Relaxed point defects in Tb5Ni2Mg (I4/mcm)

Each is one defect in a periodic cell, named by the atoms that it adds and removes. Nearby atoms may have rearranged, and its site needn't be the most stable one. Unless it was free, the lattice is the bulk crystal's, which may come from another functional.

One interstitial H atom (HMg2Ni4Tb10), relaxed in r2SCAN with the lattice free:
17
Lattice="-7.7963 0 -0.0001 -7.7963 -7.7963 0 19.4906 19.4907 6.6116" pbc="T T T"
Ni -10.694 -6.814 0.025
Ni -4.895 -1.016 0.025
Tb -6.583 -2.703 1.699
Tb -1.21 2.67 1.699
Tb -2.675 -1.238 1.819
Tb -5.118 1.205 1.819
Mg -3.896 3.882 3.305
Mg 0.002 7.78 3.305
H 3.9 7.78 3.305
Tb 2.678 6.558 4.791
Tb 5.121 9.001 4.791
Tb 9.01 10.466 4.911
Tb 6.586 12.89 4.911
Ni 12.695 14.577 6.585
Tb 7.798 15.576 6.611
Ni 10.697 16.575 6.585
Tb 11.696 19.474 6.611
